Relaxed point defects in La3CuSiSe7 (P63)

Each is one defect in a periodic cell, named by the atoms that it adds and removes. Nearby atoms may have rearranged, and its site needn't be the most stable one. Unless it was free, the lattice is the bulk crystal's, which may come from another functional.

La in place of one Se atom (Cu4La13Se27Si4, charge -2, atomic moments summing to 0.5 μB), loosely relaxed in r2SCAN:
48
Lattice="5.3873 -9.3311 0 -5.3873 -9.3311 0 0 0 -12.2711" pbc="T T T"
Se 3.072 -8.544 -12.268
La 2.774 -11.519 -12.198
La -2.311 -10.499 -12.2
Se -3.633 -7.809 -12.166
Se 0.315 -2.294 -12.21
Cu 5.302 -9.276 -12.033
Se -2.381 -13.307 -11.012
Se 1.646 -13.905 -10.593
Se 0.356 -10.318 -10.635
Se -0.034 -6.28 -10.57
Si 0.132 -12.329 -9.644
La 2.288 -8.19 -9.273
La 0.562 -3.404 -9.266
Se 3.669 -10.818 -9.136
Se -3.245 -10.187 -9.089
La -2.878 -7.22 -9.117
Cu -0.111 -18.128 -8.974
La -0.966 -14.763 -8.973
Se -0.308 -8.344 -7.585
Se -1.676 -4.897 -7.577
Se 1.982 -5.452 -7.354
Se 0.186 -12.253 -7.328
Si -0.079 -6.263 -6.713
La -2.19 -10.549 -6.157
La 2.846 -11.465 -6.127
Cu -5.33 -9.353 -6.115
La -0.402 -15.424 -6.038
Se 3.211 -8.549 -6.049
Se -3.454 -7.904 -5.986
Se 0.442 -2.374 -6.037
Se -1.906 -13.207 -4.471
Se -0.051 -6.255 -4.462
Se 1.724 -13.759 -4.402
Se 0.342 -10.333 -4.43
Si 0.044 -12.434 -3.585
Se -0.393 -16.385 -3.05
La 2.216 -8.234 -3.107
La 0.541 -3.344 -3.092
Se 3.567 -10.885 -2.97
La -2.782 -7.244 -3.03
Se -3.17 -10.204 -2.929
Cu -0.001 -0.049 -2.912
Se 1.904 -5.56 -1.581
Se -0.357 -8.356 -1.391
Se -1.641 -4.918 -1.436
Se 0.009 -12.408 -1.339
Si -0.023 -6.26 -0.544
La -0.686 -15.327 -0.19

La in place of one Cu atom (Cu3La13Se28Si4, charge +2), loosely relaxed in r2SCAN:
48
Lattice="5.3873 -9.3311 0 -5.3873 -9.3311 0 0 0 -12.2711" pbc="T T T"
Se 2.961 -8.438 -12.223
Se -3.402 -7.7 -12.227
Se 0.44 -2.567 -12.226
La -0.003 -0.022 -11.055
Se 1.618 -13.79 -10.687
Se -1.969 -13.179 -10.699
Se 0.349 -10.362 -10.66
Se -0.002 -6.22 -10.612
Si -0.002 -12.447 -9.78
La 2.123 -8.099 -9.204
La -2.683 -7.13 -9.213
La 0.552 -3.444 -9.227
Se -0.383 -16.364 -9.116
Se 3.576 -10.809 -9.117
Se -3.2 -10.148 -9.107
Cu -0.001 -0.002 -8.207
Se 1.98 -5.472 -7.578
Se -1.635 -4.876 -7.58
Se 0.005 -12.455 -7.542
Se -0.352 -8.314 -7.538
Si -0.001 -6.216 -6.691
La -0.53 -15.329 -6.164
La 2.776 -11.457 -6.159
La -2.244 -10.54 -6.158
Se 3.174 -8.496 -6.058
Se -3.557 -7.838 -6.061
Se 0.377 -2.342 -6.057
Cu 0.001 -0.003 -5.727
Se -1.974 -13.225 -4.559
Se 1.656 -13.768 -4.549
Se 0.327 -10.345 -4.529
Se 0.002 -6.205 -4.456
Si -0.002 -12.444 -3.731
La 2.234 -8.13 -3.122
La -2.772 -7.195 -3.128
La 0.543 -3.341 -3.142
Se -0.384 -16.314 -3
Se 3.553 -10.828 -3.006
Se -3.175 -10.166 -3.004
Cu 5.382 -9.323 -2.984
Se 0.006 -12.445 -1.465
Se -0.343 -8.303 -1.494
Se 1.969 -5.468 -1.498
Se -1.635 -4.887 -1.501
Si -0.002 -6.221 -0.603
La -0.572 -15.188 -0.168
La 2.668 -11.568 -0.162
La -2.093 -10.568 -0.172

La in place of one Cu atom (Cu3La13Se28Si4, charge +1, atomic moments summing to 0.5 μB), loosely relaxed in r2SCAN:
48
Lattice="5.3873 -9.3311 0 -5.3873 -9.3311 0 0 0 -12.2711" pbc="T T T"
Se -3.404 -7.674 -12.268
Se 2.942 -8.405 -12.246
Se 0.449 -2.592 -12.223
La 5.376 -9.323 -11.044
Se 1.613 -13.787 -10.693
Se -1.966 -13.203 -10.691
Se 0.328 -10.363 -10.661
Se -0.017 -6.22 -10.624
Si -0.002 -12.447 -9.784
La 2.162 -8.085 -9.254
La -2.724 -7.157 -9.244
La 0.545 -3.45 -9.249
Se -0.378 -16.347 -9.082
Se 3.577 -10.822 -9.1
Se -3.2 -10.175 -9.084
Cu 0 -0.001 -8.192
Se -0.346 -8.324 -7.559
Se 1.975 -5.479 -7.581
Se -1.646 -4.892 -7.582
Se 0.006 -12.456 -7.54
Si -0.007 -6.233 -6.7
La -0.524 -15.335 -6.17
La 2.78 -11.456 -6.164
La -2.242 -10.535 -6.16
Se 0.379 -2.342 -6.062
Se 3.175 -8.499 -6.042
Se -3.544 -7.842 -6.041
Cu -5.384 -9.332 -5.717
Se -1.971 -13.227 -4.561
Se 1.657 -13.768 -4.548
Se 0.331 -10.348 -4.531
Se 0.004 -6.214 -4.462
Si -0.001 -12.446 -3.716
La 2.233 -8.148 -3.102
La -2.772 -7.201 -3.112
La 0.548 -3.341 -3.139
Cu -0.003 -18.656 -2.995
Se -0.387 -16.315 -2.999
Se 3.565 -10.837 -3.018
Se -3.172 -10.17 -3.006
Se 0.016 -12.409 -1.454
Se -0.347 -8.308 -1.49
Se 1.968 -5.462 -1.507
Se -1.636 -4.887 -1.521
Si -0.008 -6.219 -0.616
La -0.569 -15.179 -0.175
La 2.767 -11.515 -0.108
La -2.175 -10.557 -0.131

Cu in place of one Se atom (Cu5La12Se27Si4, charge +1), loosely relaxed in r2SCAN:
48
Lattice="5.3873 -9.3311 0 -5.3873 -9.3311 0 0 0 -12.2711" pbc="T T T"
La -0.511 -15.322 -12.255
La 2.772 -11.472 -12.264
Se 3.168 -8.5 -12.159
Se -3.568 -7.815 -12.217
Se 0.43 -2.351 -12.163
Cu -0.001 -0.01 -12.117
Se 1.711 -13.807 -10.646
Se 0.252 -10.49 -10.618
Se 0.015 -6.21 -10.556
Si -0.088 -12.62 -9.78
Cu -1.722 -14.136 -9.361
Se -3.173 -10.202 -9.158
La 2.194 -8.179 -9.23
La -2.777 -7.189 -9.246
La 0.423 -3.3 -9.207
Se -0.422 -16.284 -9.127
Se 3.516 -10.802 -9.089
Cu -0.003 -0.014 -9.094
Se -0.326 -8.293 -7.56
Se 2.038 -5.374 -7.622
Se -1.673 -4.895 -7.554
Se 0.062 -12.49 -7.483
Si -0.018 -6.205 -6.721
La -0.491 -15.321 -6.073
La 2.775 -11.435 -6.077
La -2.238 -10.557 -6.148
Se -3.547 -7.846 -6.079
Se 0.38 -2.339 -6.051
Se 3.173 -8.473 -6.045
Cu -0.001 -0.001 -5.995
Se -1.983 -13.219 -4.496
Se 0.08 -6.172 -4.481
Se 1.651 -13.744 -4.426
Se 0.308 -10.346 -4.436
Si -0.035 -12.442 -3.584
La 2.269 -8.124 -3.065
La -2.772 -7.184 -3.1
La 0.567 -3.307 -3.08
Se 3.561 -10.822 -2.954
Se -3.165 -10.137 -2.98
Cu 0 -18.649 -2.909
Se -0.371 -16.307 -2.932
Se -1.609 -4.884 -1.462
Se -0.308 -8.282 -1.412
Se 2.003 -5.418 -1.373
Se -0.065 -12.443 -1.316
Si 0.019 -6.196 -0.541
La -2.249 -10.425 -0.034

Cu in place of one Se atom (Cu5La12Se27Si4, charge +3), loosely relaxed in r2SCAN:
48
Lattice="5.3873 -9.3311 0 -5.3873 -9.3311 0 0 0 -12.2711" pbc="T T T"
Se 3.161 -8.515 -12.182
Se -3.61 -7.794 -12.2
Cu 5.374 -9.351 -12.122
Se 0.367 -2.364 -12.126
Se 1.765 -13.772 -10.764
Se 0.289 -10.301 -10.732
Se -0.047 -6.192 -10.584
Si 1.169 -11.907 -9.466
La 2.054 -8.07 -9.257
Se -0.518 -16.322 -9.192
Se -3.212 -10.336 -9.161
La -2.728 -7.283 -9.239
La 0.313 -3.398 -9.171
Se 3.264 -10.907 -9.044
Cu 0.317 -14.174 -8.928
Cu -5.227 -9.228 -8.729
Se 1.898 -5.438 -7.625
Se 0.01 -12.339 -7.542
Se -0.398 -8.34 -7.531
Se -1.777 -4.953 -7.532
Si -0.064 -6.23 -6.695
La -0.662 -15.41 -6.057
La -2.36 -10.504 -6.125
Cu 5.281 -9.35 -6.056
Se 3.054 -8.534 -6.084
Se -3.66 -7.844 -6.118
Se 0.289 -2.356 -6.103
La 2.702 -11.504 -5.957
Se -2.071 -13.215 -4.564
Se -0.042 -6.218 -4.455
Se 1.52 -13.805 -4.427
Se 0.213 -10.373 -4.431
Si -0.138 -12.468 -3.588
La 2.154 -8.135 -3.098
La -2.823 -7.196 -3.123
La 0.51 -3.35 -3.112
Se -0.461 -16.334 -2.991
Se 3.519 -10.827 -3.036
Se -3.243 -10.154 -3.005
Cu 5.33 -9.323 -2.911
Se -1.682 -4.896 -1.489
Se -0.377 -8.305 -1.405
Se 1.939 -5.429 -1.388
Se -0.162 -12.48 -1.313
Si -0.052 -6.207 -0.577
La 2.777 -11.432 -0.227
La -0.594 -15.404 -0.148
La -2.336 -10.423 -0.121

Cu in place of one Se atom (Cu5La12Se27Si4, charge -1), loosely relaxed in r2SCAN:
48
Lattice="5.3873 -9.3311 0 -5.3873 -9.3311 0 0 0 -12.2711" pbc="T T T"
La 2.781 -11.459 -12.224
La -2.229 -10.455 -12.233
Se 3.181 -8.496 -12.192
Se -3.564 -7.83 -12.163
Se 0.434 -2.353 -12.171
La -0.57 -15.242 -12.108
Cu 0.002 -0.011 -12.121
Se 1.855 -13.792 -10.591
Se 0.33 -10.443 -10.615
Se -0.101 -6.25 -10.57
Cu -1.99 -14.075 -9.859
Si -0.075 -12.656 -9.869
La 2.252 -7.982 -9.299
La 0.447 -3.417 -9.28
Se -3.137 -10.272 -9.159
La -2.728 -7.214 -9.188
Se -0.331 -16.269 -9.087
Se 3.575 -10.743 -9.088
Cu -5.311 -9.318 -9.069
Se 1.978 -5.407 -7.625
Se 0.016 -12.489 -7.535
Se -0.284 -8.326 -7.524
Se -1.65 -4.917 -7.512
Si 0.024 -6.226 -6.637
La 2.76 -11.418 -6.16
La -2.229 -10.573 -6.185
La -0.51 -15.31 -6.134
Se 3.184 -8.462 -6.006
Se -3.538 -7.858 -6.037
Se 0.372 -2.349 -6.022
Cu 0.004 -0.007 -5.981
Se 1.646 -13.741 -4.464
Se -1.984 -13.22 -4.492
Se 0.305 -10.356 -4.45
Se 0.008 -6.213 -4.373
Si -0.025 -12.447 -3.585
La 0.542 -3.316 -3.057
Se 3.553 -10.819 -2.961
Se -3.166 -10.156 -2.952
La 2.273 -8.109 -3.027
La -2.795 -7.193 -3.043
Cu 0.001 -18.646 -2.898
Se -0.376 -16.297 -2.929
Se -0.326 -8.3 -1.393
Se 1.974 -5.425 -1.374
Se -1.647 -4.876 -1.449
Se -0.049 -12.432 -1.312
Si -0.015 -6.199 -0.548

Cu in place of one Se atom (Cu5La12Se27Si4, charge -3), loosely relaxed in r2SCAN:
48
Lattice="5.3873 -9.3311 0 -5.3873 -9.3311 0 0 0 -12.2711" pbc="T T T"
La 2.715 -11.404 -12.188
La -2.31 -10.613 -12.198
Se -3.535 -7.909 -12.187
Se 0.315 -2.387 -12.172
La -0.557 -15.283 -12.119
Cu 5.354 -9.354 -12.108
Se 3.153 -8.472 -12.102
Se 1.898 -13.792 -10.608
Se 0.268 -10.49 -10.64
Se -0.122 -6.218 -10.547
Cu -1.973 -13.822 -10.023
Si -0.012 -12.659 -9.804
Se -3.27 -10.293 -9.224
La -2.723 -7.284 -9.165
La 0.329 -3.408 -9.216
Se -0.302 -16.24 -9.13
Cu 5.35 -9.294 -9.121
Se 3.447 -10.66 -9.032
La 2.168 -7.638 -8.969
Se 2.568 -4.628 -7.756
Se -0.462 -8.714 -7.595
Se 0.322 -12.413 -7.482
Se -1.58 -5.077 -7.489
Si 0.183 -6.545 -6.851
La -2.241 -10.853 -6.341
La -0.401 -15.19 -6.221
La 2.718 -11.297 -6.114
Cu 5.298 -9.281 -5.967
Se 3.126 -8.276 -5.994
Se -3.549 -7.949 -6.044
Se 0.255 -2.306 -5.979
Se 0.056 -6.339 -4.49
Se 1.705 -13.719 -4.431
Se -1.945 -13.301 -4.435
Se 0.233 -10.356 -4.415
Si -0.002 -12.459 -3.557
La -2.735 -7.295 -3.099
La 0.47 -3.386 -3.114
La 2.276 -8.055 -3.003
Se -0.324 -16.305 -2.904
Se 3.517 -10.791 -2.928
Se -3.212 -10.251 -2.92
Cu 5.381 -9.325 -2.825
Se -1.663 -4.94 -1.468
Se 1.959 -5.41 -1.393
Se -0.033 -12.461 -1.288
Se -0.304 -8.337 -1.347
Si -0.01 -6.22 -0.542

Cu in place of one Se atom (Cu5La12Se27Si4, charge +2, atomic moments summing to 0.6 μB), loosely relaxed in r2SCAN:
48
Lattice="5.3873 -9.3311 0 -5.3873 -9.3311 0 0 0 -12.2711" pbc="T T T"
Se 3.159 -8.508 -12.206
Se -3.6 -7.804 -12.213
Se 0.407 -2.359 -12.154
Cu -0.011 -0.019 -12.127
Se 1.756 -13.82 -10.753
Se 0.327 -10.361 -10.646
Se -0.037 -6.191 -10.571
Si 1.146 -11.972 -9.288
Se -0.51 -16.351 -9.184
Se -3.131 -10.284 -9.181
La 2.073 -8.095 -9.244
La -2.754 -7.241 -9.224
La 0.359 -3.336 -9.179
Cu 0.162 -14.142 -9.063
Se 3.523 -10.751 -9.107
Cu -5.291 -9.348 -9.035
Se 1.894 -5.43 -7.615
Se -0.303 -12.516 -7.486
Se -0.406 -8.327 -7.523
Se -1.754 -4.915 -7.544
Si -0.064 -6.221 -6.694
La -0.664 -15.38 -6.057
La 2.661 -11.489 -6.086
La -2.375 -10.515 -6.105
Cu 5.284 -9.343 -6.085
Se 3.055 -8.53 -6.076
Se -3.665 -7.836 -6.116
Se 0.274 -2.352 -6.077
Se -2.08 -13.226 -4.489
Se -0.045 -6.2 -4.45
Se 1.537 -13.779 -4.438
Se 0.219 -10.374 -4.448
Si -0.125 -12.46 -3.577
La 2.165 -8.145 -3.104
La -2.82 -7.193 -3.135
La 0.505 -3.334 -3.096
Se -0.45 -16.332 -2.979
Se 3.49 -10.841 -3.02
Se -3.248 -10.139 -2.979
Cu 5.306 -9.334 -2.916
Se -1.678 -4.901 -1.472
Se -0.369 -8.302 -1.4
Se 1.943 -5.436 -1.388
Se -0.118 -12.467 -1.299
Si -0.041 -6.206 -0.556
La -0.572 -15.4 -0.129
La 2.789 -11.441 -0.14
La -2.285 -10.417 -0.076

Cu in place of one Se atom (Cu5La12Se27Si4, charge -2, atomic moments summing to 0.4 μB), loosely relaxed in r2SCAN:
48
Lattice="5.3873 -9.3311 0 -5.3873 -9.3311 0 0 0 -12.2711" pbc="T T T"
La -0.503 -15.311 -12.158
La 2.734 -11.394 -12.228
La -2.29 -10.558 -12.226
Se -3.528 -7.889 -12.18
Cu 5.371 -9.35 -12.096
Se 3.169 -8.462 -12.095
Se 0.341 -2.384 -12.149
Se 0.286 -10.455 -10.658
Se 1.878 -13.775 -10.621
Se -0.084 -6.195 -10.539
Cu -1.852 -13.847 -9.914
Si 0.021 -12.605 -9.831
Se -3.273 -10.291 -9.229
La -2.732 -7.282 -9.151
La 0.263 -3.352 -9.16
Se -0.316 -16.24 -9.13
Cu 5.346 -9.292 -9.124
Se 3.433 -10.65 -9.022
La 2.145 -7.74 -8.939
Se 2.505 -4.664 -7.798
Se -0.476 -8.731 -7.591
Se 0.299 -12.427 -7.518
Se -1.587 -5.089 -7.478
Si 0.175 -6.569 -6.836
La -2.262 -10.84 -6.34
La -0.413 -15.202 -6.219
La 2.706 -11.305 -6.101
Se -3.559 -7.947 -6.053
Cu 5.295 -9.288 -5.974
Se 3.12 -8.291 -5.988
Se 0.242 -2.311 -5.979
Se 0.052 -6.348 -4.488
Se 1.687 -13.722 -4.439
Se -1.965 -13.302 -4.448
Se 0.22 -10.362 -4.422
Si -0.021 -12.464 -3.571
La -2.726 -7.296 -3.118
La 0.478 -3.38 -3.111
La 2.278 -8.055 -3.007
Se -0.319 -16.306 -2.905
Se 3.52 -10.789 -2.934
Se -3.209 -10.244 -2.924
Cu 5.384 -9.324 -2.828
Se -1.651 -4.941 -1.473
Se 1.965 -5.404 -1.37
Se -0.044 -12.463 -1.302
Se -0.295 -8.334 -1.346
Si -0.005 -6.22 -0.534

Cu in place of one La atom (Cu5La11Se28Si4, charge -2), loosely relaxed in r2SCAN:
48
Lattice="5.3873 -9.3311 0 -5.3873 -9.3311 0 0 0 -12.2711" pbc="T T T"
La 2.76 -11.468 -12.255
La -2.214 -10.543 -12.256
Se 3.173 -8.495 -12.212
Se -3.574 -7.834 -12.2
Se 0.41 -2.431 -12.241
Cu -0.304 -16.788 -11.146
Se -1.932 -13.247 -10.714
Se 1.68 -13.728 -10.608
Se 0.341 -10.341 -10.582
Se -0.018 -6.17 -10.635
Si -0.017 -12.476 -9.782
La 2.268 -8.077 -9.299
La -2.796 -7.113 -9.294
La 0.631 -3.304 -9.281
Se 3.611 -10.772 -9.137
Se -3.16 -10.095 -9.111
Cu 0.02 -18.584 -9.007
Se -0.375 -16.232 -8.914
Se -0.337 -8.261 -7.625
Se 1.972 -5.428 -7.58
Se -1.621 -4.847 -7.608
Se -0.018 -12.419 -7.506
Si -0.007 -6.191 -6.717
La 2.784 -11.436 -6.181
La -2.243 -10.461 -6.156
Se 3.142 -8.496 -6.07
Se 0.396 -2.312 -6.071
Cu 0.002 -18.625 -5.975
La -0.562 -15.307 -6.027
Se -3.539 -7.784 -6.034
Se 0.348 -10.267 -4.573
Se 1.625 -13.687 -4.487
Se -1.954 -13.113 -4.482
Se -0.032 -6.207 -4.471
Si 0.014 -12.312 -3.594
Se -0.458 -16.312 -3.064
La 2.237 -8.12 -3.053
La 0.544 -3.342 -3.079
Se 3.555 -10.835 -3.019
Se -3.195 -10.129 -2.985
Cu 5.355 -9.303 -3.049
La -2.921 -7.146 -3.016
Se 1.953 -5.474 -1.473
Se -1.701 -4.867 -1.463
Se 0.04 -12.268 -1.38
Se -0.386 -8.282 -1.43
Si -0.017 -6.174 -0.631
Cu 0.019 -0.152 -0.116

Cu in place of one La atom (Cu5La11Se28Si4, charge -1, atomic moments summing to 0.8 μB), loosely relaxed in r2SCAN:
48
Lattice="5.3873 -9.3311 0 -5.3873 -9.3311 0 0 0 -12.2711" pbc="T T T"
La 2.739 -11.499 -12.259
La -2.166 -10.562 -12.256
Se 0.411 -2.366 -12.252
Se 3.181 -8.504 -12.226
Se -3.577 -7.809 -12.202
Cu -0.321 -16.71 -11.226
Se -1.964 -13.24 -10.705
Se 1.699 -13.751 -10.615
Se 0.345 -10.372 -10.574
Se -0.006 -6.177 -10.61
Si -0.025 -12.511 -9.788
La 0.616 -3.311 -9.263
Se 3.611 -10.785 -9.154
La 2.25 -8.102 -9.248
La -2.783 -7.122 -9.238
Se -3.155 -10.112 -9.143
Cu 0.025 -18.599 -9.009
Se -0.388 -16.252 -8.952
Se -0.329 -8.256 -7.597
Se 1.972 -5.437 -7.572
Se -1.623 -4.841 -7.605
Se -0.022 -12.44 -7.518
Si -0.01 -6.18 -6.7
La 2.784 -11.444 -6.177
La -2.231 -10.464 -6.159
Se 3.147 -8.495 -6.079
Se 0.404 -2.32 -6.067
Cu 0 -18.64 -5.996
La -0.571 -15.293 -6.041
Se -3.562 -7.782 -6.046
Se 0.345 -10.27 -4.553
Se 1.632 -13.699 -4.484
Se -1.961 -13.103 -4.47
Se -0.03 -6.196 -4.453
Si 0.02 -12.322 -3.591
Se -0.459 -16.311 -3.083
Cu 5.353 -9.302 -3.053
La 2.22 -8.108 -3.067
La 0.548 -3.337 -3.086
Se 3.555 -10.825 -2.998
Se -3.195 -10.113 -2.977
La -2.908 -7.13 -3.042
Se -1.681 -4.856 -1.453
Se 0.032 -12.324 -1.375
Se -0.389 -8.28 -1.425
Se 1.951 -5.459 -1.438
Si -0.016 -6.18 -0.605
Cu 0.025 -0.065 -0.155

Cu in place of one Si atom (Cu5La12Se28Si3, charge -3), loosely relaxed in r2SCAN:
48
Lattice="5.3873 -9.3311 0 -5.3873 -9.3311 0 0 0 -12.2711" pbc="T T T"
Se 3.208 -8.426 -12.19
Se -3.516 -7.906 -12.195
Se 0.295 -2.344 -12.2
La -0.454 -15.199 -12.101
La 2.625 -11.454 -12.082
La -2.18 -10.65 -12.105
Cu -0.002 -0.004 -12.131
Se 1.815 -13.874 -10.654
Se -2.135 -13.297 -10.672
Se 0.326 -10.161 -10.635
Se -0.002 -6.213 -10.63
Cu 0 -12.443 -9.885
La 2.2 -8.146 -9.304
La -2.769 -7.166 -9.309
La 0.57 -3.359 -9.317
Se -0.378 -16.323 -9.075
Se 3.554 -10.821 -9.09
Se -3.181 -10.171 -9.076
Cu 5.385 -9.328 -9.053
Se -0.328 -8.309 -7.557
Se 1.958 -5.463 -7.598
Se -1.639 -4.898 -7.601
Se 0.007 -12.443 -7.426
Si -0.005 -6.219 -6.706
La -0.456 -15.223 -6.203
La 2.66 -11.438 -6.184
La -2.192 -10.628 -6.185
Se 3.179 -8.465 -6.02
Se -3.535 -7.856 -6.023
Se 0.354 -2.35 -6.028
Cu 0 -0.003 -5.978
Se -1.966 -13.24 -4.457
Se -0.002 -6.204 -4.458
Se 1.674 -13.75 -4.444
Se 0.307 -10.336 -4.42
Si 0 -12.443 -3.595
La 2.28 -8.127 -3.059
La -2.791 -7.24 -3.06
La 0.512 -3.313 -3.074
Se -0.362 -16.301 -2.934
Se 3.533 -10.818 -2.942
Se -3.176 -10.193 -2.935
Cu 5.383 -9.324 -2.901
Se -0.32 -8.31 -1.475
Se 1.954 -5.461 -1.503
Se -1.639 -4.913 -1.503
Se 0.005 -12.443 -1.338
Si -0.002 -6.226 -0.614

Cu in place of one Si atom (Cu5La12Se28Si3, charge -2, atomic moments summing to 0.8 μB), loosely relaxed in r2SCAN:
48
Lattice="5.3873 -9.3311 0 -5.3873 -9.3311 0 0 0 -12.2711" pbc="T T T"
Se 3.191 -8.457 -12.171
Se -3.53 -7.894 -12.181
Se 0.315 -2.348 -12.186
La -0.474 -15.236 -12.139
La 2.682 -11.454 -12.124
La -2.209 -10.621 -12.143
Cu -0.004 -0.008 -12.129
Se -2.121 -13.303 -10.669
Se 1.786 -13.865 -10.646
Se 0.309 -10.189 -10.591
Se 0.004 -6.214 -10.625
Cu -0.006 -12.449 -9.872
La 2.215 -8.13 -9.273
La -2.76 -7.174 -9.29
La 0.562 -3.354 -9.294
Se -0.371 -16.319 -9.089
Se 3.552 -10.819 -9.104
Se -3.181 -10.168 -9.092
Cu 5.383 -9.327 -9.056
Se 1.966 -5.45 -7.589
Se -1.643 -4.894 -7.592
Se 0.033 -12.409 -7.477
Se -0.325 -8.306 -7.545
Si -0.003 -6.211 -6.703
La -0.483 -15.267 -6.2
La 2.724 -11.441 -6.177
La -2.213 -10.584 -6.183
Se 3.179 -8.471 -6.02
Se -3.541 -7.848 -6.021
Se 0.371 -2.346 -6.027
Cu 0.001 -0.004 -5.979
Se 1.662 -13.752 -4.473
Se -1.958 -13.226 -4.49
Se -0.004 -6.203 -4.453
Se 0.315 -10.341 -4.447
Si 0.004 -12.44 -3.604
La 2.269 -8.131 -3.054
La 0.508 -3.315 -3.071
Se 3.536 -10.821 -2.952
La -2.794 -7.241 -3.049
Se -0.371 -16.304 -2.94
Se -3.178 -10.193 -2.942
Cu 5.381 -9.324 -2.899
Se 1.956 -5.46 -1.492
Se -1.656 -4.909 -1.476
Se -0.325 -8.328 -1.441
Se 0.005 -12.443 -1.345
Si -0.006 -6.228 -0.606

Si in place of one Se atom (Cu4La12Se27Si5, charge -2), loosely relaxed in r2SCAN:
48
Lattice="5.3873 -9.3311 0 -5.3873 -9.3311 0 0 0 -12.2711" pbc="T T T"
La -0.518 -15.232 -12.216
La 2.744 -11.439 -12.215
La -2.229 -10.669 -12.177
Se 3.171 -8.478 -12.192
Se 0.318 -2.345 -12.209
Cu 5.383 -9.333 -12.126
Se -3.541 -7.874 -12.149
Si -2.121 -13.339 -10.69
Se 1.678 -13.746 -10.606
Se 0.34 -10.356 -10.573
Se -0.058 -6.224 -10.611
Si -0.198 -12.542 -9.809
La 2.265 -8.06 -9.28
La 0.615 -3.343 -9.291
La -2.784 -7.197 -9.242
Se -0.348 -16.315 -9.055
Se 3.567 -10.783 -9.118
Se -3.151 -10.151 -9.07
Cu -5.363 -9.315 -9.011
Se -0.303 -8.307 -7.563
Se 1.975 -5.441 -7.576
Se -1.625 -4.895 -7.588
Se 0.061 -12.419 -7.484
Si 0.011 -6.217 -6.691
La -0.504 -15.301 -6.165
La 2.772 -11.438 -6.178
La -2.23 -10.539 -6.16
Se 3.177 -8.474 -6.03
Se -3.542 -7.842 -6.009
Se 0.386 -2.348 -6.028
Cu 0.002 -0.005 -5.975
Se 1.673 -13.757 -4.499
Se -1.95 -13.201 -4.504
Se 0.33 -10.331 -4.484
Se -0.011 -6.208 -4.436
Si 0.027 -12.43 -3.624
La 2.252 -8.132 -3.057
La 0.526 -3.31 -3.069
Se -0.387 -16.306 -2.982
Se 3.546 -10.819 -2.98
Se -3.17 -10.172 -2.953
La -2.8 -7.226 -3.037
Cu -0.001 -18.652 -2.919
Se 1.942 -5.464 -1.478
Se -1.667 -4.898 -1.455
Se 0.019 -12.437 -1.376
Se -0.331 -8.328 -1.426
Si -0.019 -6.23 -0.587

Si in place of one Se atom (Cu4La12Se27Si5, charge -1, atomic moments summing to 0.4 μB), loosely relaxed in r2SCAN:
48
Lattice="5.3873 -9.3311 0 -5.3873 -9.3311 0 0 0 -12.2711" pbc="T T T"
La 2.762 -11.453 -12.228
La -2.25 -10.576 -12.206
Se 3.17 -8.49 -12.193
Se -3.533 -7.867 -12.175
Se 0.36 -2.343 -12.198
Cu 5.384 -9.33 -12.123
Se 1.706 -13.762 -10.608
Si -2.093 -13.397 -10.591
Se 0.318 -10.376 -10.61
Se -0.039 -6.217 -10.594
Si -0.111 -12.523 -9.783
La 2.244 -8.094 -9.259
La 0.565 -3.327 -9.256
La -2.787 -7.179 -9.235
Se -0.383 -16.272 -9.088
Se 3.55 -10.778 -9.107
Se -3.17 -10.131 -9.09
Cu 0.002 -18.621 -9.029
Se -0.317 -8.304 -7.563
Se 1.975 -5.445 -7.581
Se -1.641 -4.891 -7.572
Se 0.062 -12.433 -7.483
Si 0.003 -6.214 -6.692
La -0.512 -15.305 -6.151
La 2.779 -11.436 -6.155
La -2.231 -10.535 -6.159
Se 3.172 -8.474 -6.04
Se -3.551 -7.842 -6.038
Se 0.389 -2.344 -6.034
Cu -0.003 -0.005 -5.981
Se 1.661 -13.747 -4.485
Se -1.965 -13.206 -4.514
Se 0.328 -10.341 -4.466
Se 0.005 -6.217 -4.44
Si 0 -12.438 -3.614
La 2.255 -8.136 -3.07
La -2.785 -7.219 -3.071
La 0.54 -3.324 -3.082
Se -0.381 -16.315 -2.988
Se 3.553 -10.832 -2.969
Se -3.169 -10.171 -2.953
Cu 5.386 -9.327 -2.915
Se 1.951 -5.467 -1.479
Se -1.651 -4.899 -1.461
Se -0.007 -12.43 -1.358
Se -0.326 -8.322 -1.418
Si -0.008 -6.224 -0.573
La -0.502 -15.292 -0.005

Si in place of one La atom (Cu4La11Se28Si5, charge +1), loosely relaxed in r2SCAN:
48
Lattice="5.3873 -9.3311 0 -5.3873 -9.3311 0 0 0 -12.2711" pbc="T T T"
Cu 5.324 -9.339 -12.155
Se 3.081 -8.517 -12.211
Se -4.027 -7.45 -12.195
Se 0.45 -2.316 -12.192
Si 0.132 -15.28 -10.984
Se -1.608 -13.668 -10.858
Se 0.302 -10.426 -10.641
Se -0.07 -6.218 -10.595
Se 1.809 -13.792 -10.444
Si 0.035 -12.453 -9.696
Cu -5.292 -9.488 -9.251
La 2.201 -8.173 -9.319
Se 3.552 -10.88 -9.183
Se -3.063 -10.311 -9.243
La 0.472 -3.404 -9.222
La -2.602 -7.328 -9.088
Se -0.291 -16.45 -9.039
Se 2.003 -5.478 -7.629
Se -0.061 -12.471 -7.482
Se -0.258 -8.363 -7.519
Se -1.621 -4.948 -7.524
Si 0.061 -6.245 -6.672
Se 3.168 -8.521 -6.173
La 2.801 -11.439 -6.14
La -2.254 -10.515 -6.124
Se -3.563 -7.822 -6.126
Se 0.398 -2.35 -6.103
Cu 0.002 -0.008 -6.076
La -0.618 -15.329 -6.001
Se 0.336 -10.276 -4.554
Se 1.606 -13.696 -4.508
Se -1.982 -13.121 -4.452
Se 0.018 -6.225 -4.435
Si 0.001 -12.326 -3.608
Se -0.508 -16.308 -3.108
Cu 5.329 -9.283 -3.058
La -2.954 -7.071 -3.124
La 0.529 -3.339 -3.081
Se 3.552 -10.825 -3.039
Se -3.224 -10.076 -2.975
La 2.188 -8.135 -2.998
Se -1.748 -4.82 -1.459
Se 0.065 -12.274 -1.382
Se -0.576 -8.232 -1.379
Se 1.89 -5.471 -1.412
Si -0.099 -6.136 -0.599
La -2.195 -10.585 -0.156
La 2.805 -11.411 -0.099
